Relaxed structures from a DFT study of the gas-phase ligand exchange Ir(MeCp)(chd) + AlH3 → IrH(chd) + AlH2(MeCp); chd: 1,3-cyclohexadiene

They can include metastable forms and fragments. Learned potentials proposed many of the starting structures.

A free molecule (1 Al, 6 C and 9 H atoms, singlet), relaxed in ωB97X-D3(BJ):
16
pbc="F F F"
Al -1.412 -0.395 -0.436
C 1.667 0.045 -1.345
H 1.738 -0.983 -1.728
H 1.312 0.687 -2.166
H 2.679 0.377 -1.065
C 0.741 0.118 -0.167
C 0.408 -0.95 0.712
H 0.829 -1.956 0.671
C -0.5 -0.453 1.704
H -0.961 -1.041 2.497
C -0.782 0.886 1.4
H -1.5 1.523 1.915
C -0.052 1.235 0.217
H -0.048 2.21 -0.273
H -2.908 -0.605 0.057
H -1.213 -0.698 -1.994

The reactants' complex (1 Al, 12 C, 18 H and 1 Ir atoms, singlet), relaxed in ωB97X-D3(BJ):
32
pbc="F F F"
Ir 0.202 -0.386 -0.053
C 0.369 1.876 2.35
H 0.694 2.05 3.388
H 0.902 2.585 1.699
H -0.708 2.086 2.287
C 0.665 0.464 1.942
C 1.899 -0.008 1.391
H 2.786 0.602 1.229
C 1.796 -1.428 1.183
H 2.582 -2.067 0.787
C 0.494 -1.827 1.594
H 0.094 -2.839 1.55
C -0.208 -0.668 2.081
H -1.215 -0.649 2.494
C -0.336 -0.848 -2.06
H 0.319 -1.418 -2.72
C -0.195 0.577 -1.912
H 0.539 1.149 -2.483
C -1.028 1.133 -0.881
H -0.785 2.162 -0.593
C -2.5 0.761 -0.786
H -3.076 1.33 -1.536
H -2.88 1.073 0.2
C -2.667 -0.754 -0.978
H -3.165 -1.207 -0.106
H -3.301 -0.983 -1.852
C -1.304 -1.408 -1.162
H -1.3 -2.501 -1.085
Al 2.595 0.211 -1.35
H 3.802 -0.552 -0.618
H 2.597 1.809 -1.164
H 2.332 -0.328 -2.837

An intermediate (1 Al, 12 C, 18 H and 1 Ir atoms, singlet), relaxed in ωB97X-D3(BJ):
32
pbc="F F F"
Ir -0.698 -0.572 -0.617
C 2.203 2.282 0.06
H 2.644 1.412 -0.456
H 2.573 3.194 -0.432
H 2.583 2.273 1.096
C 0.706 2.212 0.028
C -0.065 1.17 0.724
H 0.304 0.653 1.61
C -1.431 1.378 0.433
H -2.26 1.044 1.057
C -1.545 2.495 -0.561
H -2.375 3.203 -0.446
C -0.156 2.995 -0.675
H 0.14 3.824 -1.324
C 0.38 -2.367 -1.041
H 0.605 -2.672 -2.065
C -0.862 -2.691 -0.419
H -1.638 -3.239 -0.957
C -1.066 -2.077 0.872
H -2.076 -2.173 1.286
C 0.056 -2.109 1.903
H 0.068 -3.088 2.414
H -0.162 -1.363 2.684
C 1.412 -1.82 1.232
H 2.093 -2.683 1.332
H 1.921 -0.974 1.721
C 1.213 -1.492 -0.243
H 2.097 -1.092 -0.751
Al -1.746 1.101 -1.982
H -2.313 -0.477 -1.184
H -2.5 1.297 -3.359
H -0.107 0.357 -1.938
